Relaxed surfaces of SiC (F-43m)

Miller indices refer to the conventional cell with roughly a = 4.4 Å. A slab's termination, or an adsorbate's site, needn't be the most stable one. Unless it was free, the lattice is the bulk crystal's, which may come from another functional.

A (110) slab (5 C and 5 Si atoms), relaxed in RPBE:
10
Lattice="3.1125 0 0 0 4.4017 0 0 0 19.945" pbc="T T F"
C 1.556 1.039 6.858
Si 0 0.189 7.116
Si 1.556 2.157 8.365
C 0 3.236 8.4
C 1.556 1.086 9.973
Si 0 4.382 9.973
C 0 3.236 11.545
Si 1.556 2.157 11.58
Si 0 0.189 12.829
C 1.556 1.039 13.087

A (110) slab with C added as an adsorbate (11 C and 10 Si atoms), relaxed in RPBE with the first 12 atoms held:
21
Lattice="3.1125 4.4017 0 -3.1125 4.4017 0 0 0 19.945" pbc="T T F"
C -1.556 5.44 5.608
C 1.556 5.44 5.608
Si 0 0.189 5.866
Si 0 4.59 5.866
Si -1.556 6.559 7.115
Si 1.556 6.559 7.115
C 0 3.236 7.15
C 0 7.638 7.15
Si 0 4.382 8.723
C -1.556 5.488 8.723
C 1.556 5.488 8.723
Si 0 8.784 8.723
Si 1.556 2.232 10.21
C -0.011 3.262 10.277
C 0.011 7.664 10.277
Si 1.556 6.53 10.352
Si 0.068 4.45 11.75
Si 3.043 4.45 11.75
C -1.557 5.514 11.67
C 1.556 5.454 11.897
C -1.557 4.514 12.641
